Relaxed structures from a DFT study of these cases:
- an O vacancy with added F near the interface of orthorhombic Hf0.5Zr0.5O2(100) on amorphous SiO2
- an O vacancy near the interface of orthorhombic Hf0.5Zr0.5O2(100) on amorphous SiO2

They can include metastable forms and reference structures, such as a clean host or a free molecule. Learned potentials proposed many of the starting structures, and made any amorphous part.

A periodic cell (FHf25O174Si37Zr25, net moment 1 μB), relaxed in r2SCAN:
262
Lattice="11.3069 0 0 0.0483 11.343 0 0 0 25.8547" pbc="T T T"
O 9.683 7.994 0.001
O 11.186 10.276 0.03
O 6.727 1.068 0.163
O 2.87 6.009 0.163
O 4.941 7.654 0.226
O 7.261 8.841 0.249
O 9.305 1.881 0.277
O 0.338 6.78 0.312
O 4.874 4.116 0.399
O 2.444 10.924 0.373
Zr 2.423 1.846 0.949
Zr 9.111 4.122 0.939
Hf 1.089 4.971 0.935
Hf 3.554 9.306 1.062
Zr 11.296 8.609 1.184
Zr 4.645 5.841 1.292
Zr 6.836 10.694 1.274
Hf 10.468 0.616 1.434
Hf 5.911 2.78 1.359
Hf 8.232 7.402 1.396
O 8.802 10.742 1.736
O 4.253 1.595 1.773
O 10.916 3.684 1.816
O 6.597 6.198 1.85
O 1.862 8.445 1.877
O 7.693 3.323 2.424
O 2.03 3.42 2.432
O 5.321 10.089 2.404
O 0.943 1.095 2.457
O 8.9 5.613 2.576
O 9.915 7.931 2.555
O 6.486 1.027 2.745
O 3.218 5.592 2.669
O 4.163 7.924 2.657
O 11.043 10.24 2.683
O 0.706 6.124 2.929
O 5.293 4.029 3.002
O 7.487 8.682 2.959
O 3.014 10.725 3.023
O 9.79 1.622 3.106
Zr 4.601 0.514 3.62
Zr 0.267 2.861 3.615
Zr 7.065 5.122 3.648
Zr 2.426 7.334 3.62
Zr 9.275 9.704 3.721
Hf 7.953 1.821 4.019
Hf 3.434 4.086 4.022
Hf 10.313 6.306 4.011
Hf 5.653 8.597 3.961
Hf 1.262 10.892 3.981
O 3.496 1.994 4.451
O 10.334 4.245 4.507
O 5.826 6.537 4.461
O 1.247 8.801 4.494
O 8.096 11.107 4.521
O 0.513 1.292 5.031
O 5.07 10.346 5.032
O 7.301 3.565 5.06
O 2.758 5.823 5.129
O 9.577 8.1 5.054
O 1.683 3.565 5.231
O 8.476 5.838 5.216
O 6.187 1.304 5.336
O 3.948 8.092 5.262
O 10.72 10.393 5.272
O 4.69 4.26 5.716
O 0.19 6.528 5.714
O 6.968 8.819 5.67
O 2.481 11.09 5.714
O 9.172 2.023 5.758
Zr 2.315 1.812 6.29
Zr 9.115 4.093 6.301
Zr 4.582 6.357 6.286
Zr 0.083 8.641 6.273
Zr 6.861 10.899 6.292
Hf 10.374 0.644 6.613
Hf 8.132 7.437 6.59
Hf 3.66 9.691 6.615
Hf 5.868 2.889 6.666
Hf 1.373 5.146 6.662
O 6.44 6.24 7.104
O 1.936 8.566 7.127
O 4.147 1.746 7.183
O 10.959 3.983 7.161
O 8.689 10.844 7.17
O 0.835 1.141 7.604
O 9.9 7.968 7.644
O 7.634 3.446 7.725
O 3.156 5.668 7.703
O 5.413 10.247 7.665
O 8.791 5.703 7.843
O 11.046 10.231 7.832
O 2.003 3.405 7.94
O 4.289 7.994 7.867
O 6.539 1.173 7.986
O 0.761 6.279 8.345
O 7.522 8.576 8.326
O 9.773 1.764 8.427
O 5.247 3.966 8.425
O 3.071 10.828 8.378
Zr 6.952 5.238 8.918
Zr 2.514 7.452 8.888
Zr 9.225 9.758 8.894
Zr 4.755 0.657 8.972
Zr 0.185 2.903 8.959
Hf 10.218 6.446 9.184
Hf 1.225 10.846 9.151
Hf 5.711 8.725 9.296
Hf 7.941 1.948 9.359
Hf 3.431 4.062 9.354
O 5.703 6.628 9.685
O 1.215 8.789 9.653
O 10.313 4.379 9.818
O 3.534 1.989 9.987
O 8.287 11.296 9.971
O 0.636 1.233 10.12
O 9.615 8.18 10.24
O 2.735 5.848 10.267
O 5.159 10.482 10.269
O 7.308 3.726 10.422
O 8.418 6.005 10.405
O 10.721 10.406 10.374
O 6.194 1.479 10.643
O 1.607 3.57 10.632
O 3.902 8.226 10.55
O 7.032 8.973 10.944
O 11.32 6.574 11.022
O 4.666 4.317 11.059
O 2.27 10.86 11.13
O 9.176 2.231 11.151
Zr 2.191 1.579 11.524
Zr 9.053 4.308 11.502
Zr 4.468 6.427 11.461
Zr 0.15 8.695 11.461
Hf 10.015 0.441 11.683
Zr 6.757 10.986 11.695
Hf 8.254 7.588 11.843
Hf 1.244 5.296 11.862
Hf 5.918 3.073 12.125
O 6.402 6.405 12.165
O 1.849 8.255 12.295
Hf 3.376 9.536 12.311
O 10.88 4.023 12.517
O 0.285 1.51 12.627
O 8.483 11.138 12.603
O 3.018 5.839 12.849
O 9.904 8.219 12.895
O 3.494 1.025 12.971
O 8.799 5.841 13.001
O 10.991 10.364 12.965
O 5.184 10.417 13.108
O 6.106 1.298 13.158
O 7.468 3.84 13.239
O 4.635 7.777 13.194
O 1.909 3.312 13.27
Si 0.296 2.906 13.419
O 7.307 8.328 13.533
O 4.551 3.457 13.597
Si 6.127 7.274 13.58
Si 4.809 0.535 13.798
O 0.805 5.888 13.785
Si 10.347 9.312 14.038
Si 7.836 5.184 14.156
O 2.718 9.899 14.171
Si 2.283 6.157 14.337
Si 3.173 3.543 14.393
O 6.516 6.061 14.63
O 0.323 8.747 14.829
O 11.058 2.729 14.879
O 2.893 4.917 15.19
O 2.553 7.478 15.203
Si 1.894 8.964 15.183
O 9.217 9.62 15.154
O 4.765 0.701 15.425
O 2.856 2.375 15.477
O 8.726 4.986 15.486
O 0.363 0.313 15.967
Si 11.069 1.789 16.192
Si 4.09 1.855 16.378
O 9.531 7.359 16.438
O 9.509 1.611 16.575
O 5.036 3.183 16.563
Si 9.243 8.947 16.65
Si 9.424 5.778 16.729
O 1.815 9.59 16.697
O 10.818 5.029 17.081
Si 0.568 10.521 17.144
O 0.55 2.638 17.319
O 7.484 3.091 17.323
O 7.811 9.147 17.447
O 10.483 9.698 17.393
Si 8.697 2.185 17.843
Si 6.026 3.586 17.776
O 3.655 1.411 17.88
Si 11.091 3.812 18.131
O 8.6 5.559 18.086
O 6.079 5.158 18.215
O 0.814 0.02 18.5
O 8.094 0.942 18.661
O 9.73 3.104 18.701
Si 7.114 8.937 18.913
Si 7.356 5.777 19.039
O 5.567 2.722 19.062
O 5.486 8.971 19.164
Si 4.246 1.834 19.348
O 0.676 4.297 19.358
O 7.349 7.38 19.363
F 9.398 7.825 19.483
O 1.277 6.875 19.678
O 7.701 10.031 19.935
Si 8.45 0.087 19.979
O 0.599 9.37 20.03
Si 0.319 10.94 19.965
O 4.691 0.498 20.114
O 10.062 11.191 20.084
O 3.307 2.649 20.406
Si 1.164 5.419 20.379
O 3.101 8.677 20.394
O 7.499 5.048 20.461
Si 1.555 8.212 20.552
Si 4.702 8.745 20.596
O 2.638 5.092 20.927
O 0.98 0.429 21.138
O 8.032 0.955 21.25
O 5.092 4.37 21.199
Si 3.582 3.905 21.432
O 5.214 7.404 21.351
Si 4.691 0.126 21.695
Si 6.586 4.61 21.726
O 0.188 5.508 21.672
O 5.074 9.9 21.672
O 1.068 7.938 22.078
O 7.197 3.251 22.315
O 3.269 0.385 22.36
Si 7.243 1.652 22.435
O 5.763 1.012 22.517
Si 1.699 0.642 22.554
Si 0.45 6.624 22.824
O 6.504 5.759 22.866
Si 5.469 7.009 22.906
O 3.399 3.67 23.031
O 1.418 2.129 23.134
O 4.087 6.675 23.657
O 10.399 6.781 23.678
O 6.169 8.219 23.747
O 1.23 10.921 23.672
O 8.084 1.37 23.793
O 1.611 6.216 23.858
Si 2.521 2.847 24.125
Si 2.822 6.948 24.668
O 3.317 1.729 24.96
O 2.657 8.479 25.16
Si 7.925 1.899 25.285
Si 10.189 6.449 25.265
Si 5.878 8.68 25.252
Si 1.139 11.105 25.259
O 1.875 3.586 25.473
O 10.684 4.798 25.512
O 7.436 3.405 25.634
O 5.206 10.107 25.63
O 0.593 1.232 25.779
O 8.64 5.903 25.811

A periodic cell (FHf25O174Si37Zr25, charge +1), relaxed in r2SCAN:
262
Lattice="11.3069 0 0 0.0483 11.343 0 0 0 25.8547" pbc="T T T"
O 9.685 7.99 0.01
O 11.188 10.266 0.04
O 2.855 5.996 0.132
O 6.727 1.066 0.158
O 4.925 7.656 0.235
O 7.251 8.837 0.243
O 9.301 1.888 0.286
O 0.337 6.779 0.313
O 4.864 4.123 0.396
O 2.449 10.928 0.379
Zr 9.099 4.122 0.948
Zr 2.406 1.844 0.975
Hf 1.074 4.972 0.966
Hf 3.578 9.345 1.131
Zr 11.3 8.605 1.199
Zr 4.643 5.848 1.295
Zr 6.838 10.694 1.271
Hf 10.459 0.613 1.437
Hf 5.903 2.779 1.357
Hf 8.222 7.401 1.401
O 8.799 10.739 1.733
O 4.245 1.594 1.775
O 10.909 3.683 1.822
O 6.591 6.194 1.85
O 1.874 8.443 1.871
O 7.683 3.32 2.428
O 2.017 3.413 2.441
O 5.32 10.085 2.407
O 0.938 1.088 2.461
O 3.19 5.587 2.645
O 8.892 5.612 2.579
O 9.908 7.928 2.559
O 6.478 1.026 2.741
O 4.163 7.915 2.677
O 11.039 10.236 2.688
O 0.694 6.126 2.923
O 5.282 4.038 2.994
O 7.482 8.68 2.96
O 3.015 10.708 3.007
O 9.785 1.617 3.109
Zr 4.607 0.516 3.633
Zr 0.254 2.855 3.629
Zr 2.425 7.326 3.635
Zr 7.061 5.117 3.656
Zr 9.272 9.7 3.728
Hf 7.948 1.818 4.024
Hf 3.429 4.083 4.019
Hf 10.303 6.306 4.018
Hf 5.658 8.59 3.977
Hf 1.258 10.887 3.987
O 3.491 1.991 4.445
O 10.329 4.244 4.51
O 5.825 6.533 4.466
O 1.246 8.798 4.489
O 8.088 11.104 4.52
O 0.509 1.286 5.035
O 5.067 10.341 5.035
O 7.295 3.561 5.063
O 2.758 5.815 5.12
O 9.573 8.097 5.059
O 1.679 3.56 5.233
O 8.473 5.834 5.221
O 6.177 1.3 5.331
O 3.946 8.084 5.272
O 10.722 10.388 5.273
O 4.685 4.253 5.712
O 0.194 6.527 5.709
O 6.967 8.815 5.678
O 2.486 11.087 5.706
O 9.168 2.019 5.758
Zr 2.312 1.809 6.296
Zr 9.109 4.088 6.309
Zr 4.581 6.348 6.295
Zr 0.077 8.637 6.28
Zr 6.858 10.899 6.299
Hf 10.37 0.641 6.62
Hf 8.129 7.431 6.6
Hf 3.657 9.686 6.623
Hf 5.861 2.885 6.671
Hf 1.368 5.139 6.664
O 6.438 6.235 7.108
O 1.931 8.565 7.127
O 4.144 1.741 7.185
O 10.955 3.98 7.163
O 8.687 10.837 7.169
O 0.834 1.135 7.608
O 9.898 7.962 7.647
O 7.63 3.44 7.728
O 3.15 5.664 7.698
O 5.412 10.241 7.672
O 8.788 5.698 7.849
O 11.043 10.226 7.835
O 1.998 3.401 7.943
O 4.285 7.989 7.872
O 6.535 1.167 7.983
O 0.757 6.276 8.343
O 7.519 8.571 8.334
O 9.77 1.76 8.427
O 5.242 3.963 8.423
O 3.069 10.824 8.376
Zr 6.949 5.231 8.925
Zr 2.511 7.443 8.89
Zr 9.223 9.755 8.898
Zr 4.754 0.651 8.979
Zr 0.182 2.899 8.965
Hf 10.218 6.438 9.19
Hf 1.224 10.846 9.155
Hf 5.705 8.72 9.3
Hf 7.937 1.942 9.363
Hf 3.429 4.053 9.359
O 5.703 6.625 9.687
O 1.215 8.786 9.655
O 10.315 4.374 9.827
O 3.53 1.983 9.988
O 8.278 11.288 9.968
O 0.627 1.23 10.128
O 9.615 8.175 10.243
O 2.733 5.84 10.266
O 5.148 10.473 10.284
O 7.308 3.721 10.427
O 8.42 5.997 10.41
O 10.718 10.401 10.376
O 3.897 8.22 10.55
O 6.191 1.473 10.643
O 1.608 3.562 10.637
O 11.325 6.572 11.025
O 7.032 8.966 10.953
O 4.668 4.313 11.059
O 2.268 10.86 11.123
O 9.174 2.224 11.153
Zr 2.189 1.576 11.53
Zr 9.051 4.301 11.512
Zr 4.467 6.419 11.462
Zr 0.147 8.694 11.462
Hf 10.024 0.44 11.686
Zr 6.761 10.987 11.7
Hf 8.26 7.578 11.84
Hf 1.242 5.287 11.864
Hf 5.918 3.07 12.134
O 6.402 6.406 12.165
O 1.86 8.259 12.289
Hf 3.395 9.545 12.291
O 10.878 4.016 12.527
O 0.285 1.504 12.638
O 8.491 11.133 12.603
O 3.018 5.832 12.848
O 9.903 8.213 12.899
O 3.498 1.007 12.968
O 8.798 5.841 13.008
O 10.996 10.354 12.964
O 5.193 10.409 13.114
O 6.109 1.292 13.158
O 7.465 3.844 13.25
O 4.633 7.779 13.186
O 1.907 3.304 13.278
Si 0.293 2.9 13.431
O 7.301 8.338 13.53
O 4.546 3.446 13.594
Si 6.121 7.275 13.578
Si 4.815 0.528 13.803
O 0.806 5.89 13.786
Si 10.351 9.305 14.041
Si 7.835 5.188 14.168
O 2.716 9.889 14.151
Si 2.287 6.147 14.339
Si 3.172 3.531 14.401
O 6.516 6.073 14.633
O 0.33 8.743 14.829
O 11.053 2.721 14.89
O 2.892 4.907 15.192
O 2.565 7.47 15.196
Si 1.904 8.952 15.172
O 9.225 9.619 15.157
O 4.769 0.692 15.426
O 2.859 2.363 15.482
O 8.717 5.007 15.503
O 0.386 0.313 15.978
Si 11.068 1.78 16.202
Si 4.102 1.85 16.381
O 5.044 3.18 16.549
O 9.561 7.369 16.463
O 9.513 1.579 16.593
Si 9.432 5.786 16.748
Si 9.254 8.956 16.658
O 1.838 9.579 16.686
O 10.82 5.012 17.073
Si 0.593 10.508 17.132
O 0.547 2.62 17.337
O 7.492 3.091 17.304
O 10.503 9.706 17.397
O 7.838 9.155 17.468
Si 8.686 2.176 17.844
Si 6.038 3.604 17.757
O 3.672 1.409 17.885
Si 11.081 3.803 18.134
O 8.641 5.592 18.126
O 6.103 5.177 18.165
O 0.93 11.326 18.508
O 8.057 0.945 18.665
O 9.723 3.092 18.703
Si 7.099 8.922 18.922
Si 7.348 5.822 19.028
O 5.567 2.76 19.054
O 5.469 9.055 19.166
Si 4.263 1.854 19.347
O 7.316 7.391 19.347
O 0.667 4.294 19.359
O 1.342 6.864 19.663
O 7.74 10.003 19.94
Si 8.431 0.084 19.974
O 0.582 9.352 19.956
Si 0.303 10.974 19.952
O 10.066 11.254 20.038
O 4.724 0.533 20.131
F 10.216 8.33 20.276
O 3.3 2.65 20.402
O 7.476 5.05 20.436
Si 1.16 5.415 20.373
O 3.069 8.769 20.379
Si 1.57 8.189 20.546
Si 4.689 8.804 20.583
O 2.615 5.079 20.958
O 0.991 0.363 21.16
O 5.078 4.366 21.216
O 8.03 0.941 21.259
O 5.146 7.441 21.337
Si 3.572 3.896 21.439
O 0.159 5.551 21.642
Si 4.707 0.16 21.71
Si 6.582 4.623 21.706
O 5.064 9.93 21.689
O 1.084 7.969 22.071
O 7.209 3.271 22.306
O 3.28 0.42 22.371
Si 7.255 1.673 22.435
O 5.773 1.04 22.542
Si 1.709 0.625 22.573
O 6.491 5.792 22.831
Si 0.424 6.654 22.8
Si 5.449 7.032 22.88
O 3.377 3.662 23.04
O 1.398 2.106 23.152
O 4.072 6.682 23.643
O 10.386 6.799 23.674
O 6.137 8.235 23.742
O 1.253 10.897 23.688
O 8.102 1.394 23.791
O 1.588 6.23 23.829
Si 2.499 2.846 24.13
Si 2.804 6.938 24.64
O 3.315 1.743 24.975
O 2.631 8.457 25.184
Si 7.924 1.905 25.286
Si 10.184 6.449 25.257
Si 5.859 8.679 25.253
Si 1.139 11.096 25.271
O 1.855 3.585 25.482
O 10.68 4.802 25.519
O 7.426 3.407 25.644
O 5.189 10.106 25.646
O 0.59 1.225 25.782
O 8.638 5.904 25.81

A periodic cell (FHf25O174Si37Zr25, charge +1), relaxed in r2SCAN:
262
Lattice="11.3069 0 0 0.0483 11.343 0 0 0 25.8547" pbc="T T T"
O 9.682 8.022 0.022
O 11.19 10.303 0.026
O 6.709 1.113 0.126
O 2.834 6.027 0.245
O 9.273 1.917 0.265
O 0.324 6.8 0.347
O 4.923 7.693 0.311
O 7.256 8.867 0.301
O 4.832 4.141 0.436
O 2.453 10.951 0.372
Zr 2.412 1.876 0.977
Zr 9.096 4.149 0.978
Hf 1.059 4.983 0.981
Hf 3.574 9.364 1.147
Zr 11.307 8.647 1.194
Zr 4.65 5.864 1.347
Zr 6.835 10.755 1.256
Hf 10.45 0.649 1.43
Hf 5.897 2.811 1.387
Hf 8.237 7.424 1.431
O 8.792 10.763 1.732
O 4.247 1.601 1.782
O 10.905 3.675 1.833
O 6.607 6.201 1.872
O 1.869 8.466 1.893
O 2.025 3.442 2.447
O 5.345 10.101 2.411
O 0.943 1.109 2.463
O 7.694 3.338 2.461
O 8.908 5.63 2.596
O 9.937 7.946 2.57
O 6.484 1.051 2.737
O 3.237 5.61 2.724
O 4.156 7.949 2.708
O 11.037 10.267 2.68
O 0.712 6.116 2.945
O 5.296 4.042 3.025
O 7.506 8.658 3.011
O 3.022 10.72 3.01
O 9.786 1.626 3.116
Zr 4.614 0.523 3.636
Zr 0.263 2.866 3.638
Zr 7.074 5.131 3.679
Zr 2.429 7.339 3.659
Zr 9.279 9.714 3.734
Hf 7.953 1.83 4.036
Hf 10.318 6.319 4.031
Hf 5.668 8.6 3.989
Hf 1.26 10.901 3.985
Hf 3.434 4.09 4.053
O 3.493 1.991 4.455
O 10.335 4.252 4.521
O 5.826 6.541 4.482
O 1.241 8.813 4.499
O 8.083 11.11 4.523
O 0.513 1.294 5.04
O 5.068 10.349 5.044
O 7.299 3.571 5.085
O 9.578 8.11 5.071
O 1.685 3.563 5.245
O 2.754 5.826 5.16
O 8.483 5.844 5.229
O 6.179 1.308 5.332
O 3.948 8.09 5.286
O 10.722 10.401 5.272
O 4.688 4.257 5.733
O 0.196 6.534 5.727
O 6.962 8.821 5.702
O 2.482 11.086 5.711
O 9.172 2.024 5.764
Zr 2.318 1.807 6.303
Zr 9.116 4.096 6.317
Zr 4.586 6.357 6.309
Zr 0.079 8.647 6.285
Zr 6.859 10.904 6.304
Hf 10.372 0.645 6.623
Hf 8.135 7.436 6.607
Hf 3.658 9.689 6.629
Hf 5.868 2.887 6.682
Hf 1.374 5.142 6.678
O 6.447 6.233 7.116
O 1.935 8.562 7.135
O 4.149 1.736 7.193
O 10.961 3.976 7.17
O 8.69 10.838 7.172
O 0.836 1.135 7.614
O 7.639 3.438 7.738
O 3.161 5.659 7.72
O 9.905 7.962 7.659
O 5.418 10.24 7.685
O 11.043 10.226 7.831
O 2.006 3.399 7.948
O 8.799 5.697 7.852
O 4.29 7.987 7.876
O 6.536 1.167 7.987
O 7.528 8.564 8.343
O 9.773 1.756 8.43
O 5.25 3.958 8.433
O 0.764 6.267 8.359
O 3.07 10.826 8.377
Zr 6.959 5.229 8.931
Zr 2.516 7.434 8.896
Zr 9.226 9.751 8.899
Zr 4.755 0.644 8.985
Zr 0.186 2.901 8.966
Hf 1.222 10.847 9.149
Hf 10.222 6.44 9.199
Hf 5.715 8.711 9.302
Hf 7.943 1.938 9.363
Hf 3.436 4.052 9.363
O 5.706 6.618 9.689
O 1.215 8.781 9.651
O 10.32 4.372 9.829
O 3.529 1.978 9.988
O 8.271 11.279 9.963
O 0.615 1.229 10.135
O 2.741 5.832 10.281
O 9.626 8.175 10.258
O 5.124 10.458 10.299
O 7.314 3.71 10.426
O 8.426 5.998 10.408
O 10.719 10.398 10.37
O 3.905 8.202 10.538
O 6.194 1.458 10.649
O 1.607 3.559 10.636
O 11.33 6.567 11.039
O 7.038 8.96 10.952
O 4.683 4.3 11.067
O 2.25 10.855 11.093
O 9.179 2.213 11.151
Zr 2.18 1.577 11.521
Zr 9.056 4.293 11.504
Zr 4.483 6.401 11.472
Zr 0.154 8.694 11.461
Hf 10.042 0.439 11.686
Zr 6.787 10.969 11.691
Hf 1.251 5.28 11.874
Hf 8.275 7.581 11.857
Hf 5.918 3.037 12.137
O 6.424 6.403 12.161
Hf 3.43 9.551 12.2
O 1.893 8.246 12.252
O 10.877 4.011 12.538
O 8.514 11.115 12.602
O 0.28 1.5 12.654
O 3.507 0.946 12.911
O 3.037 5.801 12.859
O 9.924 8.219 12.924
O 11.04 10.347 12.949
O 8.804 5.83 12.988
O 5.218 10.355 13.067
O 6.104 1.254 13.176
O 7.468 3.824 13.238
O 4.646 7.754 13.177
O 1.907 3.292 13.262
Si 0.292 2.897 13.446
O 7.322 8.321 13.548
O 4.532 3.395 13.58
Si 6.136 7.267 13.579
Si 4.805 0.454 13.765
O 0.831 5.877 13.803
Si 10.407 9.315 14.049
Si 7.836 5.174 14.141
O 2.75 9.855 14.072
Si 3.167 3.484 14.397
Si 2.319 6.113 14.351
O 6.521 6.047 14.623
O 0.397 8.741 14.816
O 11.082 2.732 14.918
Si 1.975 8.937 15.137
O 2.901 4.856 15.203
O 2.615 7.445 15.189
O 9.33 9.693 15.195
O 4.663 0.513 15.384
O 2.801 2.279 15.424
O 8.758 5.004 15.45
O 0.492 0.372 16.04
Si 4.013 1.687 16.317
Si 11.127 1.817 16.253
O 5.037 2.946 16.403
O 9.612 7.407 16.381
O 1.997 9.627 16.62
O 9.58 1.583 16.658
Si 9.394 5.844 16.686
Si 9.421 8.997 16.68
O 10.774 5.125 17.112
O 7.489 3.099 17.176
Si 0.77 10.537 17.155
O 0.557 2.721 17.374
O 10.732 9.649 17.386
Si 5.979 3.426 17.613
O 8.13 9.213 17.636
O 3.576 1.315 17.833
Si 8.701 2.274 17.821
O 5.877 5.001 17.919
O 8.434 5.741 17.978
Si 11.075 3.91 18.145
O 6.6 7.434 18.343
O 1.102 11.292 18.548
O 8.024 1.165 18.74
O 9.678 3.259 18.669
Si 6.995 5.891 18.676
O 5.527 2.617 18.938
Si 7.325 8.826 19.07
Si 4.188 1.775 19.285
O 0.651 4.417 19.362
O 5.671 9.046 19.532
O 1.346 6.981 19.746
O 10.118 11.321 19.817
Si 8.496 0.218 19.945
O 7.666 10.242 19.867
F 8.289 7.936 20.007
Si 0.362 10.986 19.957
O 4.596 0.449 20.099
O 7.161 5.438 20.212
O 0.537 9.416 20.19
O 3.264 2.642 20.324
Si 1.181 5.504 20.394
O 3.109 8.85 20.501
Si 1.58 8.306 20.653
Si 4.696 8.846 20.83
O 2.638 5.099 20.921
O 0.945 0.496 21.164
O 5.058 4.296 21.153
O 8.243 0.956 21.34
Si 3.546 3.871 21.384
Si 6.55 4.717 21.522
O 5.077 7.448 21.523
Si 4.691 0.255 21.709
O 0.199 5.583 21.682
O 7.378 3.39 21.904
O 5.061 10.024 21.886
O 1.145 7.973 22.183
O 5.809 1.243 22.333
Si 7.323 1.829 22.295
O 3.278 0.564 22.387
Si 1.686 0.704 22.568
O 6.493 5.721 22.801
Si 0.475 6.653 22.867
O 3.358 3.656 22.99
Si 5.467 6.952 23.008
O 1.351 2.163 23.19
O 8.026 1.656 23.742
O 10.416 6.811 23.707
O 1.271 10.947 23.677
O 4.129 6.573 23.816
O 6.194 8.148 23.84
O 1.619 6.188 23.9
Si 2.49 2.888 24.126
Si 2.815 6.921 24.722
O 3.316 1.79 24.976
O 2.644 8.459 25.201
Si 7.887 1.995 25.276
Si 10.182 6.474 25.284
Si 5.872 8.684 25.311
Si 1.145 11.134 25.262
O 1.862 3.626 25.486
O 10.672 4.821 25.544
O 5.2 10.123 25.642
O 7.395 3.479 25.708
O 0.595 1.259 25.789
O 8.639 5.932 25.833
